Relaxed structures from a DFT study of the aqueous cleavage of the In-P bond of In(OH)2(H2O)-PH2 (a cluster model of InP) by HF; no further explicit waters

They can include metastable forms and fragments. Learned potentials proposed many of the starting structures.

The reactants' complex (1 F, 7 H, 1 In, 3 O and 1 P atoms, singlet), relaxed in B3LYP-D4 in a continuum of water:
13
pbc="F F F"
O -1.17 1.396 1.629
In -0.098 -0.112 0.749
O -1.561 -0.574 -0.878
O 0.915 1.156 -0.794
P 1.171 -2.133 1.458
F -0.571 0.732 -2.723
H -1.162 1.288 2.593
H -1.601 -1.521 -1.091
H 0.918 2.097 -0.549
H 0.361 1.075 -1.663
H 2.195 -1.886 0.501
H 1.837 -1.431 2.501
H -1.234 -0.087 -1.73

The products' complex (1 F, 7 H, 1 In, 3 O and 1 P atoms, singlet), relaxed in B3LYP-D4 in a continuum of water:
13
pbc="F F F"
O -0.551 1.003 -3.355
In -0.767 0.235 -1.484
O -0.749 -1.732 -0.978
O 1.027 0.977 -0.394
P 0.72 -0.646 2.441
F -2.196 1.175 -0.381
H -0.866 1.921 -3.353
H -0.441 -2.26 -1.731
H 1.068 1.946 -0.3
H 1.05 0.608 0.526
H 1.188 -0.33 3.741
H -0.622 -0.898 2.817
H 1.139 -2 2.45

An intermediate (1 F, 7 H, 1 In, 3 O and 1 P atoms, singlet), relaxed in B3LYP-D4 in a continuum of water:
13
pbc="F F F"
O -0.774 -1.071 -1.015
In 0.81 0.17 -0.483
O 0.18 0.254 1.689
O -1.94 -1.304 1.374
P 1.58 2.403 -1.286
F 2.195 -1.295 -0.068
H -1.31 -0.658 -1.709
H -0.055 1.148 1.991
H -1.624 -1.332 0.424
H -0.652 -0.303 1.768
H 0.738 2.356 -2.432
H 2.699 1.841 -1.961
H -1.847 -2.209 1.707

An intermediate (1 F, 7 H, 1 In, 3 O and 1 P atoms, singlet), relaxed in B3LYP-D4 in a continuum of water:
13
pbc="F F F"
O -0.259 -0.322 -2.089
In -0.236 0.202 -0.094
O 0.762 1.751 0.834
O -1.878 1.747 -0.747
P 1.572 -1.601 0.829
F -1.691 -0.715 1.044
H 0.317 -1.089 -2.231
H 0.363 2.596 0.578
H -2.582 1.347 -1.284
H -2.336 2.169 0
H 1.297 -2.959 0.576
H 2.897 -1.503 0.363
H 1.775 -1.622 2.222

An intermediate (1 F, 7 H, 1 In, 3 O and 1 P atoms, singlet), relaxed in B3LYP-D4 in a continuum of water:
13
pbc="F F F"
O 2.422 -0.863 -0.894
In 0.538 -0.055 -0.81
O 0.075 1.146 -2.412
O -0.749 -1.715 -0.662
P 0.098 1.125 1.479
F -1.904 -1.79 1.421
H 3.079 -0.156 -0.992
H -0.754 1.617 -2.233
H -1.413 -1.759 0.492
H -1.384 -1.721 -1.395
H -1.236 1.504 1.704
H 0.815 2.315 1.69
H 0.413 0.352 2.609
